Relaxed structures: P42/nmc Zn3P2(100) on I-42d CuInS2(110)

1 cell of Zn3P2(100) on 2 of CuInS2(110), with [010] along [1-10]; the film is strained by −1.8% and −2.8% in the plane and +1.5% along its normal. The learned potential PET-MAD placed the film on the substrate, for up to three pairs of terminations. DFT then relaxed up to 6 Å on each side of the interface, with the rest of the substrate held and the rest of the film rigid, and the same atoms of each slab alone.

The interface (24 Cu, 24 In, 48 P, 48 S and 72 Zn atoms), relaxed in r2SCAN+rVV10:
216
Lattice="4.4591 6.3681 0 -9.0945 6.3681 0 0 0 60.48" pbc="T T F"
S 1.046 3.769 7.258
S -1.272 10.137 7.258
S -1.075 0.843 7.382
S -3.393 7.211 7.382
In -5.427 5.997 7.99
In 1.35 5.997 7.99
Cu -0.854 2.984 8.058
Cu -3.172 9.352 8.058
Cu -4.719 3.312 9.24
Cu 2.058 3.312 9.24
S -2.435 3.916 9.327
S -4.753 10.284 9.327
In -9.027 6.399 9.407
In -2.251 6.399 9.407
S -6.765 7.344 9.547
S 0.012 7.344 9.547
S -5.639 4.064 11.232
S 1.138 4.064 11.232
In -1.183 3.179 11.342
Cu -5.688 6.367 11.342
Cu 1.089 6.367 11.342
In -3.501 9.547 11.342
S -3.504 7.072 11.467
S 3.273 7.072 11.467
S -6.908 7.072 13.178
S -0.131 7.072 13.178
Cu 0 0 13.291
In -4.547 3.184 13.291
In 2.229 3.184 13.291
Cu -2.318 6.368 13.291
S -2.231 4.072 13.404
S -4.549 10.441 13.404
S -1.072 0.888 15.122
S -3.39 7.256 15.122
Cu -1.159 3.184 15.235
In -5.706 6.368 15.235
In 1.071 6.368 15.235
Cu -3.477 9.552 15.235
S 1.028 3.888 15.348
S -1.29 10.256 15.348
S -2.36 3.888 17.065
S -4.678 10.256 17.065
In 0 0 17.178
Cu -4.547 3.184 17.178
Cu 2.23 3.184 17.178
In -2.318 6.368 17.178
S -6.778 7.256 17.291
S -0.001 7.257 17.291
S -5.619 4.072 19.009
S 1.157 4.073 19.009
In -1.159 3.184 19.122
Cu -5.706 6.368 19.122
Cu 1.071 6.368 19.122
In -3.477 9.552 19.122
S -3.519 7.072 19.235
S 3.257 7.072 19.235
S -6.908 7.072 20.952
S -0.131 7.072 20.952
Cu 0 0 21.065
In -4.547 3.184 21.065
In 2.23 3.184 21.065
Cu -2.318 6.368 21.065
S -2.231 4.072 21.178
S -4.549 10.441 21.178
S -1.072 0.888 22.896
S -3.39 7.256 22.896
Cu -1.159 3.184 23.009
In -5.706 6.368 23.009
In 1.071 6.368 23.009
Cu -3.477 9.552 23.009
S 1.028 3.888 23.122
S -1.29 10.256 23.122
S -2.361 3.898 24.822
S -4.675 10.253 24.836
In -2.309 6.377 24.945
Cu -6.856 9.548 24.948
Cu -0.071 9.534 24.933
In -9.091 6.366 24.954
S -6.776 7.261 25.062
S 0.007 7.254 25.07
S -5.618 4.096 26.72
In -1.07 3.184 26.807
S 1.222 4.069 26.802
Cu 1.073 6.346 26.895
Cu -5.69 6.385 26.907
In -3.459 9.551 26.882
S -3.507 7.075 27.002
S 3.239 7.094 26.993
S -6.898 7.046 28.718
In -4.577 3.212 28.777
S -2.237 4.118 28.835
S -0.117 7.097 28.765
Cu -0.01 0.114 28.875
In 2.187 3.125 28.936
Cu -2.343 6.429 28.947
S -4.596 10.539 28.865
Zn 1.33 6.329 30.44
P -3.699 7.412 30.554
P -1.094 0.884 30.72
Zn -1.044 3.152 30.674
Zn -6.001 6.406 30.726
Zn -3.504 9.843 30.828
P -5.657 4.035 30.892
P 1.02 4.118 30.895
Zn -1.435 7.554 31.103
Zn -3.434 5.274 31.358
Zn -8.894 6.301 32.35
Zn -6.795 9.579 32.608
P -2.286 3.983 32.84
P -6.791 7.221 32.834
P -0.022 7.158 32.845
Zn -4.358 7.879 32.839
Zn 2.241 7.915 32.833
Zn -0.239 9.595 32.913
P -4.59 10.39 32.867
Zn -0.158 4.867 33.201
P -1.132 0.86 34.817
Zn 0.978 1.706 34.837
P -5.639 3.991 34.884
P 1.138 3.993 34.9
Zn -3.162 4.873 34.881
Zn 3.215 4.96 34.864
Zn -5.916 6.301 34.856
P -3.436 7.201 34.857
Zn -1.15 7.677 34.877
Zn -3.446 9.841 34.885
Zn -2.318 1.685 36.62
Zn -0.16 4.904 36.615
Zn -4.723 3.356 36.917
P -2.307 4.025 36.919
P -6.82 7.203 36.874
P -0.043 7.219 36.917
Zn -4.404 7.868 36.878
P -4.625 10.375 36.88
Zn -8.963 6.321 37.187
Zn -6.81 9.542 37.174
P -1.149 0.816 38.928
Zn -1.075 3.1 38.933
P -5.676 4.024 38.926
P 1.012 4.032 38.929
Zn -3.22 4.946 38.927
Zn -5.964 6.339 38.924
Zn 1.2 6.308 38.933
P -3.503 7.253 38.927
Zn -1.235 7.757 38.923
Zn -3.503 9.911 38.929
Zn -8.969 6.323 40.673
Zn -6.81 9.541 40.683
Zn -4.727 3.359 40.937
P -2.309 4.027 40.937
P -0.048 7.222 40.935
P -6.819 7.199 40.973
Zn -4.404 7.868 40.977
P -4.626 10.375 40.976
Zn -2.324 1.687 41.237
Zn -0.168 4.91 41.245
P -1.04 0.835 42.984
Zn 1.046 1.769 42.983
P -5.624 3.972 42.987
P 1.12 4.053 42.984
Zn -3.167 4.888 42.988
Zn 3.231 4.926 42.986
Zn -5.915 6.276 42.983
P -3.45 7.205 42.986
Zn -1.165 7.682 42.987
Zn -3.437 9.841 42.987
Zn -2.318 1.685 44.738
Zn -0.16 4.904 44.733
Zn -4.723 3.356 45.035
P -2.307 4.025 45.036
P -6.82 7.203 44.991
P -0.043 7.219 45.034
Zn -4.404 7.868 44.996
P -4.625 10.375 44.998
Zn -8.963 6.321 45.304
Zn -6.81 9.542 45.292
P -1.149 0.816 47.045
Zn -1.075 3.1 47.05
P -5.676 4.024 47.043
P 1.012 4.032 47.046
Zn -3.22 4.946 47.044
Zn -5.964 6.339 47.041
P -3.503 7.253 47.045
Zn -1.235 7.757 47.041
Zn -3.503 9.911 47.046
Zn 1.2 6.308 47.051
Zn -6.811 9.54 48.743
Zn -8.943 6.3 48.789
P -2.365 3.96 49.033
P -0.028 7.281 49.029
Zn -4.835 3.413 49.147
P -6.804 7.233 49.067
Zn -4.349 7.835 49.115
P -4.648 10.338 49.071
Zn -2.251 1.616 49.284
Zn -0.313 4.997 49.33
Zn 1.06 1.818 50.988
Zn 3.136 4.805 50.992
P -0.955 0.708 51.085
Zn -5.871 6.353 51.069
P -3.317 7.102 51.083
Zn -3.5 9.76 51.073
P -5.766 4.063 51.197
P 0.895 4.147 51.161
Zn -3.049 4.744 51.188
Zn -1.006 7.623 51.181
Zn -2.374 1.696 52.579
Zn -0.609 5.187 52.801
Zn -8.496 5.983 52.786
Zn 2.165 3.261 52.922
Zn -4.486 7.93 52.874
Zn -4.65 3.263 53.07
P -6.751 7.345 53.177
P -4.727 10.25 53.188
P -2.401 3.887 53.267
P 0.023 7.313 53.26

The strained slab of P42/nmc Zn3P2(100) alone (48 P and 72 Zn atoms), relaxed in r2SCAN+rVV10:
120
Lattice="4.4591 6.3681 0 -9.0945 6.3681 0 0 0 35.84" pbc="T T F"
P -3.706 7.38 6.543
P -1.191 0.869 6.556
P -5.352 3.787 6.599
P 1.07 4.033 6.615
Zn -0.851 3.007 7.063
Zn 1.372 6.19 7.065
Zn -3.219 5.26 7.29
Zn -5.76 5.943 7.283
Zn -1.541 7.696 7.271
Zn -3.045 9.867 7.318
Zn -8.944 6.306 8.139
Zn -6.676 9.453 8.183
P -6.879 7.197 8.845
Zn -4.398 7.882 8.802
Zn -2.212 1.584 8.87
Zn -4.6 3.266 8.855
P -2.208 4.027 8.904
Zn 0.114 4.706 8.932
P -0.052 7.121 8.894
P -4.635 10.43 8.858
P -1.144 0.86 10.842
P -5.619 3.967 10.85
P -3.493 7.236 10.843
Zn 0.951 1.733 10.905
P 1.126 4.003 10.907
Zn -3.121 4.922 10.906
Zn 3.187 4.964 10.919
Zn -5.944 6.281 10.886
Zn -1.187 7.662 10.913
Zn -3.449 9.87 10.899
Zn -2.326 1.69 12.631
Zn -0.169 4.909 12.626
Zn -4.731 3.362 12.928
P -2.315 4.031 12.93
P -6.828 7.208 12.885
P -0.051 7.225 12.928
Zn -4.412 7.873 12.889
P -4.634 10.381 12.891
Zn -8.972 6.326 13.198
Zn -6.818 9.548 13.185
P -1.157 0.822 14.939
Zn -1.083 3.105 14.943
P -5.684 4.029 14.937
P 1.004 4.037 14.94
Zn -3.228 4.952 14.938
Zn -5.972 6.345 14.935
Zn 1.192 6.313 14.944
P -3.512 7.259 14.938
Zn -1.243 7.762 14.934
Zn -3.511 9.916 14.94
Zn -8.977 6.328 16.684
Zn -6.818 9.547 16.694
Zn -4.735 3.365 16.948
P -2.317 4.033 16.948
P -0.056 7.228 16.946
P -6.827 7.205 16.984
Zn -4.412 7.873 16.988
P -4.634 10.38 16.987
Zn -2.332 1.693 17.248
Zn -0.176 4.915 17.256
P -1.048 0.841 18.995
Zn 1.038 1.775 18.994
P -5.632 3.978 18.997
P 1.112 4.059 18.995
Zn -3.175 4.894 18.999
Zn 3.223 4.932 18.997
Zn -5.923 6.282 18.994
P -3.458 7.21 18.997
Zn -1.173 7.688 18.998
Zn -3.445 9.847 18.998
Zn -2.326 1.69 20.748
Zn -0.169 4.909 20.744
Zn -4.731 3.362 21.046
P -2.315 4.031 21.047
P -6.828 7.208 21.002
P -0.051 7.225 21.045
Zn -4.412 7.873 21.006
P -4.634 10.381 21.009
Zn -8.972 6.326 21.315
Zn -6.818 9.548 21.303
P -1.157 0.822 23.056
Zn -1.083 3.105 23.061
P -5.684 4.029 23.054
P 1.004 4.037 23.057
Zn -3.228 4.952 23.055
Zn -5.972 6.345 23.052
Zn 1.192 6.313 23.062
P -3.512 7.259 23.056
Zn -1.243 7.762 23.052
Zn -3.511 9.916 23.057
Zn -8.951 6.305 24.8
Zn -6.819 9.545 24.754
P -2.373 3.966 25.043
P -0.036 7.287 25.04
P -6.812 7.238 25.078
Zn -4.357 7.841 25.126
P -4.656 10.344 25.082
Zn -4.843 3.419 25.157
Zn -2.259 1.622 25.295
Zn -0.321 5.002 25.341
Zn 1.052 1.823 26.999
Zn 3.128 4.81 27.003
P -0.963 0.713 27.096
Zn -5.879 6.359 27.08
P -3.325 7.108 27.094
Zn -3.508 9.766 27.084
P -5.774 4.068 27.207
P 0.887 4.152 27.172
Zn -3.057 4.749 27.199
Zn -1.014 7.628 27.191
Zn -2.382 1.702 28.59
Zn -0.617 5.193 28.812
Zn -8.504 5.988 28.797
Zn 2.157 3.267 28.933
Zn -4.495 7.935 28.885
Zn -4.658 3.268 29.081
P -6.759 7.351 29.188
P -4.735 10.255 29.198
P -2.409 3.893 29.278
P 0.015 7.318 29.271

The interface (24 Cu, 24 In, 48 P, 48 S and 72 Zn atoms), relaxed in r2SCAN+rVV10:
216
Lattice="4.4591 6.3681 0 -9.0945 6.3681 0 0 0 60.48" pbc="T T F"
S 1.046 3.769 7.167
S -1.272 10.137 7.167
S -1.075 0.843 7.29
S -3.393 7.211 7.29
In -5.427 5.997 7.899
In 1.35 5.997 7.899
Cu -0.854 2.984 7.967
Cu -3.172 9.352 7.967
Cu -4.719 3.312 9.148
Cu 2.058 3.312 9.148
S -2.435 3.916 9.236
S -4.753 10.284 9.236
In -9.027 6.399 9.316
In -2.251 6.399 9.316
S -6.765 7.344 9.456
S 0.012 7.344 9.456
S -5.639 4.064 11.141
S 1.138 4.064 11.141
In -1.183 3.179 11.25
Cu -5.688 6.367 11.25
Cu 1.089 6.367 11.25
In -3.501 9.547 11.25
S -3.504 7.072 11.375
S 3.273 7.072 11.375
S -6.908 7.072 13.087
S -0.131 7.072 13.087
Cu 0 0 13.2
In -4.547 3.184 13.2
In 2.229 3.184 13.2
Cu -2.318 6.368 13.2
S -2.231 4.072 13.313
S -4.549 10.441 13.313
S -1.072 0.888 15.031
S -3.39 7.256 15.031
Cu -1.159 3.184 15.143
In -5.706 6.368 15.143
In 1.071 6.368 15.143
Cu -3.477 9.552 15.143
S 1.028 3.888 15.256
S -1.29 10.256 15.256
S -2.36 3.888 16.974
S -4.678 10.256 16.974
In 0 0 17.087
Cu -4.547 3.184 17.087
Cu 2.23 3.184 17.087
In -2.318 6.368 17.087
S -6.778 7.256 17.2
S -0.001 7.257 17.2
S -5.619 4.072 18.918
S 1.157 4.073 18.918
In -1.159 3.184 19.03
Cu -5.706 6.368 19.03
Cu 1.071 6.368 19.03
In -3.477 9.552 19.03
S -3.519 7.072 19.143
S 3.257 7.072 19.143
S -6.908 7.072 20.861
S -0.131 7.072 20.861
Cu 0 0 20.974
In -4.547 3.184 20.974
In 2.23 3.184 20.974
Cu -2.318 6.368 20.974
S -2.231 4.072 21.087
S -4.549 10.441 21.087
S -1.072 0.888 22.805
S -3.39 7.256 22.805
Cu -1.159 3.184 22.917
In -5.706 6.368 22.917
In 1.071 6.368 22.917
Cu -3.477 9.552 22.917
S 1.028 3.888 23.03
S -1.29 10.256 23.03
S -2.358 3.88 24.739
S -4.695 10.277 24.719
Cu -6.858 9.543 24.843
Cu -0.07 9.523 24.841
In -0.013 0.02 24.878
In -2.304 6.364 24.862
S 0.019 7.241 24.995
S -6.789 7.264 24.961
S -5.616 4.097 26.626
S 1.176 4.062 26.664
In -3.444 9.561 26.722
In -1.126 3.155 26.766
Cu 1.146 6.337 26.803
Cu -5.734 6.372 26.795
S -3.563 7.101 26.88
S 3.306 7.058 26.987
S -0.089 7.085 28.629
S -2.317 4.202 28.689
S -6.857 7 28.682
In -6.919 9.471 28.721
In -0.132 9.532 28.688
Cu -2.353 6.525 28.751
S -4.579 10.427 28.784
Cu -9.059 6.376 28.972
Zn -5.551 6.198 30.411
P -1.241 0.918 30.632
Zn -1.369 3.315 30.615
Zn -3.425 9.453 30.598
P -3.449 7.126 30.731
P 1.005 3.808 30.824
Zn -0.977 7.185 30.753
P -1.261 10.292 30.811
Zn 2.903 5.108 31.287
Zn 0.843 1.52 31.398
P -2.267 3.93 32.725
Zn -4.703 8.07 32.715
P -4.688 10.362 32.72
Zn -4.53 3.272 32.761
Zn -2.708 6.205 32.814
P -0.017 7.084 32.816
Zn 2.287 7.6 32.766
Zn 0.135 4.75 32.883
P -6.726 7.035 32.862
Zn -2.555 11.154 32.914
Zn 1.067 1.552 34.6
Zn 3.197 4.798 34.566
Zn -1.416 3.244 34.805
P -3.497 7.124 34.835
Zn -1.082 7.68 34.806
P -1.218 10.213 34.793
P 1.069 3.887 34.873
P 3.316 7.122 34.866
Zn -5.628 6.179 35.094
Zn -3.436 9.45 35.105
Zn -4.585 3.37 36.859
P -2.31 3.891 36.862
Zn 0.16 4.81 36.859
Zn -2.64 6.204 36.864
P -6.843 7.102 36.864
P -0.143 7.113 36.863
Zn 2.122 7.636 36.863
Zn -6.74 9.385 36.869
P -4.666 10.34 36.864
Zn -4.504 12.62 36.868
Zn -5.597 6.199 38.609
Zn -3.424 9.438 38.618
Zn -1.361 3.227 38.872
P 1.068 3.877 38.871
P -3.46 7.101 38.911
P 3.297 7.094 38.873
Zn -1.029 7.75 38.913
P -1.226 10.247 38.908
Zn 1.032 1.54 39.172
Zn 3.2 4.78 39.181
Zn -4.509 3.345 40.918
P -2.244 3.86 40.922
Zn 0.254 4.769 40.923
Zn -2.552 6.166 40.923
P -6.823 6.993 40.92
P -0.079 7.079 40.922
Zn 2.195 7.606 40.923
Zn -4.748 7.949 40.921
P -4.649 10.232 40.92
Zn -2.528 11.082 40.919
Zn 1.036 1.536 42.673
Zn 3.208 4.775 42.668
P -3.46 7.1 42.933
Zn -1.029 7.749 42.931
P -1.23 10.247 42.927
Zn -1.357 3.224 42.97
P 1.073 3.873 42.97
P 3.3 7.093 42.972
Zn -5.593 6.195 43.24
Zn -3.425 9.438 43.227
Zn -4.585 3.37 44.977
P -2.31 3.891 44.979
Zn 0.16 4.81 44.977
Zn -2.64 6.204 44.982
P -6.843 7.102 44.981
P -0.143 7.113 44.98
Zn 2.122 7.636 44.98
Zn -6.74 9.385 44.986
P -4.666 10.34 44.982
Zn -4.504 12.62 44.986
Zn -5.597 6.199 46.727
Zn -3.424 9.438 46.736
Zn -1.361 3.227 46.99
P 1.068 3.877 46.988
P -3.46 7.101 47.029
P 3.297 7.094 46.99
Zn -1.029 7.75 47.03
P -1.226 10.247 47.026
Zn 1.032 1.54 47.29
Zn 3.2 4.78 47.298
Zn -4.496 3.361 49.008
Zn 0.274 4.787 49.005
Zn -2.549 6.154 49.005
Zn 2.195 7.56 49.019
Zn -4.77 7.968 48.989
P -4.594 10.235 48.999
Zn -2.518 11.165 48.981
P -2.219 3.845 49.064
P -6.851 7.062 49.051
P -0.102 7.096 49.065
P 1.187 3.875 51.002
P 3.368 7.001 51.01
P -3.507 7.093 51.022
Zn -7.892 7.812 51.017
P -1.263 10.302 51.015
Zn -5.599 10.958 50.962
Zn -1.214 3.144 51.06
Zn -1.015 7.742 51.101
Zn -5.553 6.175 51.747
Zn -3.298 9.338 51.69
Zn -4.121 3.368 52.536
Zn 0.151 5.134 52.582
Zn -2.412 5.796 52.552
Zn 1.833 7.55 52.592
Zn -6.551 9.25 52.821
Zn -4.327 12.43 52.828
P -1.986 3.671 53.307
P -6.89 7.11 53.33
P -4.621 10.268 53.272
P -0.325 7.251 53.357

The strained slab of P42/nmc Zn3P2(100) alone (48 P and 72 Zn atoms), relaxed in r2SCAN+rVV10:
120
Lattice="4.4591 6.3681 0 -9.0945 6.3681 0 0 0 35.84" pbc="T T F"
P -1.075 0.846 6.522
P 0.998 3.781 6.521
P -3.382 7.227 6.597
P -1.346 10.128 6.597
Zn -1.254 3.175 6.767
Zn -1.126 7.808 6.917
Zn -3.546 9.506 6.881
Zn 2.804 5.072 7.042
Zn -5.118 5.86 7.013
Zn 0.989 1.587 7.224
P -2.393 3.962 8.631
Zn 0.346 4.635 8.612
Zn 2.359 7.54 8.611
Zn -4.595 3.263 8.737
Zn -2.507 6.268 8.739
P -6.7 6.963 8.728
P 0.031 7.001 8.721
P -4.807 10.392 8.676
Zn -4.691 8.072 8.805
Zn -2.581 11.06 8.803
Zn 3.077 4.871 10.502
Zn -7.993 7.868 10.524
Zn -1.46 3.306 10.677
Zn -0.988 7.7 10.706
P 1.012 3.844 10.778
P -3.447 7.12 10.755
P 3.32 7.162 10.781
P -1.257 10.223 10.752
Zn -5.587 6.184 11.032
Zn -3.427 9.431 11.086
Zn -4.595 3.367 12.779
P -2.321 3.888 12.781
Zn 0.149 4.806 12.778
Zn -2.65 6.201 12.784
P -6.853 7.099 12.783
P -0.154 7.11 12.782
Zn 2.112 7.632 12.782
Zn -6.751 9.381 12.788
P -4.676 10.336 12.784
Zn -4.514 12.616 12.787
Zn -5.607 6.195 14.528
Zn -3.435 9.434 14.538
Zn -1.372 3.223 14.792
P 1.057 3.873 14.79
P -3.471 7.097 14.831
P 3.287 7.09 14.792
Zn -1.039 7.746 14.832
P -1.236 10.244 14.828
Zn 1.021 1.537 15.092
Zn 3.19 4.777 15.1
Zn -4.519 3.341 16.838
P -2.254 3.856 16.842
Zn 0.243 4.766 16.842
Zn -2.563 6.162 16.842
P -6.833 6.99 16.839
P -0.09 7.076 16.841
Zn 2.184 7.602 16.843
Zn -4.758 7.946 16.841
P -4.659 10.228 16.839
Zn -2.539 11.079 16.838
Zn 1.026 1.532 18.593
Zn 3.198 4.772 18.588
P -1.24 10.244 18.846
Zn -1.367 3.22 18.89
P 1.062 3.869 18.889
P -3.471 7.096 18.853
P 3.289 7.089 18.891
Zn -1.039 7.746 18.851
Zn -3.436 9.434 19.147
Zn -5.604 6.191 19.16
Zn -4.595 3.367 20.896
P -2.321 3.888 20.898
Zn 0.149 4.806 20.896
Zn -2.65 6.201 20.901
P -6.853 7.099 20.9
P -0.154 7.11 20.9
Zn 2.112 7.632 20.899
Zn -6.751 9.381 20.906
P -4.676 10.336 20.901
Zn -4.514 12.616 20.905
Zn -5.607 6.195 22.646
Zn -3.435 9.434 22.655
Zn -1.372 3.223 22.909
P 1.057 3.873 22.908
P -3.471 7.097 22.948
P 3.287 7.09 22.91
Zn -1.039 7.746 22.949
P -1.236 10.244 22.945
Zn 1.021 1.537 23.209
Zn 3.19 4.777 23.218
Zn -4.506 3.358 24.927
Zn 0.263 4.783 24.925
Zn -2.56 6.15 24.925
Zn 2.184 7.556 24.938
Zn -4.78 7.965 24.909
P -4.604 10.232 24.919
Zn -2.528 11.161 24.9
P -2.23 3.842 24.984
P -6.862 7.059 24.971
P -0.113 7.092 24.984
P 1.176 3.871 26.921
P 3.357 6.997 26.929
P -3.518 7.09 26.941
Zn -7.903 7.809 26.936
P -1.273 10.299 26.934
Zn -5.61 10.955 26.882
Zn -1.225 3.141 26.979
Zn -1.025 7.738 27.02
Zn -3.309 9.334 27.609
Zn -5.563 6.171 27.667
Zn -4.132 3.364 28.455
Zn 0.14 5.13 28.501
Zn -2.423 5.793 28.471
Zn 1.822 7.547 28.512
Zn -6.562 9.246 28.74
Zn -4.338 12.426 28.747
P -1.996 3.667 29.226
P -6.9 7.106 29.25
P -4.632 10.264 29.192
P -0.335 7.247 29.276

The interface (24 Cu, 24 In, 48 P, 48 S and 72 Zn atoms), relaxed in r2SCAN+rVV10:
216
Lattice="4.4591 6.3681 0 -9.0945 6.3681 0 0 0 61.44" pbc="T T F"
S 1.046 3.769 6.896
S -1.272 10.137 6.896
S -1.075 0.843 7.02
S -3.393 7.211 7.02
In -5.427 5.997 7.629
In 1.35 5.997 7.629
Cu -0.854 2.984 7.696
Cu -3.172 9.352 7.696
Cu -4.719 3.312 8.878
Cu 2.058 3.312 8.878
S -2.435 3.916 8.965
In -9.027 6.399 9.045
In -2.251 6.399 9.045
S -4.753 10.284 8.965
S -6.765 7.344 9.185
S 0.012 7.344 9.185
S -5.639 4.064 10.871
S 1.138 4.064 10.871
In -1.183 3.179 10.98
Cu -5.688 6.367 10.98
Cu 1.089 6.367 10.98
In -3.501 9.547 10.98
S -3.504 7.072 11.105
S 3.273 7.072 11.105
S -6.908 7.072 12.817
S -0.131 7.072 12.817
Cu 0 0 12.93
In -4.547 3.184 12.93
In 2.229 3.184 12.93
Cu -2.318 6.368 12.93
S -2.231 4.072 13.043
S -4.549 10.441 13.043
S -1.072 0.888 14.76
S -3.39 7.256 14.76
Cu -1.159 3.184 14.873
In -5.706 6.368 14.873
In 1.071 6.368 14.873
Cu -3.477 9.552 14.873
S 1.028 3.888 14.986
S -1.29 10.256 14.986
S -2.36 3.888 16.704
S -4.678 10.256 16.704
In 0 0 16.817
Cu -4.547 3.184 16.817
Cu 2.23 3.184 16.817
In -2.318 6.368 16.817
S -6.778 7.256 16.93
S -0.001 7.257 16.93
S -5.619 4.072 18.647
S 1.157 4.073 18.647
In -1.159 3.184 18.76
Cu -5.706 6.368 18.76
Cu 1.071 6.368 18.76
In -3.477 9.552 18.76
S -3.519 7.072 18.873
S 3.257 7.072 18.873
S -6.908 7.072 20.591
S -0.131 7.072 20.591
Cu 0 0 20.704
In -4.547 3.184 20.704
In 2.23 3.184 20.704
Cu -2.318 6.368 20.704
S -2.231 4.072 20.817
S -4.549 10.441 20.817
S -1.072 0.888 22.534
S -3.39 7.256 22.534
Cu -1.159 3.184 22.647
In -5.706 6.368 22.647
In 1.071 6.368 22.647
Cu -3.477 9.552 22.647
S 1.028 3.888 22.76
S -1.29 10.256 22.76
S -2.385 3.892 24.456
S -4.671 10.246 24.469
In -2.33 6.361 24.597
Cu -6.857 9.537 24.592
In -4.633 12.727 24.594
Cu -4.58 3.235 24.66
S -6.772 7.249 24.705
S -0.039 7.309 24.659
S 1.079 4.157 26.299
In -1.208 3.194 26.543
Cu -5.706 6.242 26.497
Cu 0.965 6.454 26.536
In -3.407 9.572 26.516
S -5.541 3.994 26.602
S -3.553 7.067 26.644
S 3.174 7.082 26.583
Cu -2.016 6.158 28.014
S -6.893 7.158 28.236
In -6.769 9.649 28.277
Cu -9.075 6.372 28.351
S -0.113 7.173 28.388
S -4.466 10.462 28.525
S -2.382 4.032 28.55
In -0.435 9.651 29.07
Zn 1.006 6.238 30.185
P 3.24 7.006 30.189
Zn -1.195 2.998 30.34
P 0.991 3.875 30.321
Zn -7.982 7.663 30.293
Zn -0.154 9.419 31.794
P -4.408 10.011 32.014
Zn 3.986 5.938 32.103
P -6.791 6.907 32.104
P -0.062 7.12 32.126
Zn 2.312 3.466 32.158
P -2.443 3.769 32.191
Zn -2.258 10.987 32.184
Zn -1.944 5.943 32.331
Zn -4.724 7.738 32.513
Zn -1.056 2.882 33.824
Zn 1.187 6.11 33.809
Zn -7.752 7.553 34.127
P -1.192 10.131 34.141
P 1.121 3.757 34.199
P -3.359 6.935 34.202
P 3.377 6.917 34.202
Zn -3.611 9.572 34.179
Zn -3.481 4.577 34.371
Zn -1.155 7.811 34.376
P -2.257 3.798 36.205
Zn -6.543 4.633 36.209
Zn -0.146 4.671 36.207
P 0.043 6.948 36.205
P -6.826 6.95 36.208
Zn -4.542 7.427 36.208
Zn 2.128 7.883 36.204
Zn -6.814 9.586 36.208
P -4.541 10.085 36.208
Zn -4.832 12.39 36.204
Zn -3.537 4.649 37.954
Zn -1.236 7.798 37.959
P 1.092 3.752 38.219
P 3.357 6.948 38.212
Zn -7.781 7.613 38.217
P -3.419 6.964 38.255
Zn -3.64 9.469 38.256
P -1.224 10.139 38.257
Zn -1.092 2.92 38.513
Zn 1.214 6.066 38.526
Zn 2.215 3.288 40.267
P -2.364 3.777 40.267
Zn -6.596 4.691 40.265
Zn -2.176 6.053 40.272
Zn 4.213 6.084 40.262
P -0.067 6.93 40.267
P -6.88 6.998 40.266
Zn -4.612 7.502 40.262
Zn 0.008 9.213 40.271
P -4.593 10.137 40.264
Zn -1.092 2.918 42.021
Zn 1.208 6.068 42.012
P 1.092 3.752 42.314
P 3.358 6.944 42.311
P -3.424 6.968 42.274
Zn -7.781 7.613 42.315
Zn -3.645 9.472 42.275
P -1.226 10.14 42.276
Zn -3.544 4.655 42.584
Zn -1.241 7.801 42.575
P -2.257 3.798 44.322
Zn -6.543 4.633 44.326
Zn -0.146 4.671 44.324
P 0.043 6.948 44.323
P -6.826 6.95 44.325
Zn -4.542 7.427 44.326
Zn 2.128 7.883 44.321
Zn -6.814 9.586 44.325
P -4.541 10.085 44.325
Zn -4.832 12.39 44.321
Zn -3.537 4.649 46.071
Zn -1.236 7.798 46.076
P 1.092 3.752 46.336
P 3.357 6.948 46.33
Zn -7.781 7.613 46.334
P -3.419 6.964 46.373
Zn -3.64 9.469 46.373
P -1.224 10.139 46.374
Zn -1.092 2.92 46.63
Zn 1.214 6.066 46.643
Zn 2.215 3.288 48.385
P -2.364 3.777 48.385
Zn -6.596 4.691 48.383
Zn -2.176 6.053 48.389
Zn 4.213 6.084 48.38
P -0.067 6.93 48.384
P -6.88 6.998 48.383
Zn -4.612 7.502 48.379
Zn 0.008 9.213 48.389
P -4.593 10.137 48.382
Zn -0.975 2.839 49.929
Zn 1.207 6.06 50.114
P 1.095 3.735 50.447
P -3.46 6.989 50.376
P 3.355 6.95 50.439
P -1.267 10.136 50.379
Zn -7.615 7.499 50.456
Zn -3.725 9.508 50.54
Zn -1.25 7.784 50.715
Zn -3.581 4.663 50.846
Zn -0.43 4.698 52.039
Zn 1.939 8.062 52.037
Zn -4.501 12.356 52.149
Zn -6.668 9.268 52.16
P 0.101 6.84 52.401
Zn -6.302 4.635 52.534
Zn -4.487 7.212 52.525
P -2.375 3.822 52.676
P -6.928 7.009 52.655
P -4.679 10.178 52.652
Zn -1.316 7.824 53.87
Zn -3.851 4.847 54.23
Zn -3.511 9.352 54.465
P -3.376 7.042 54.556
P -1.293 10.024 54.565
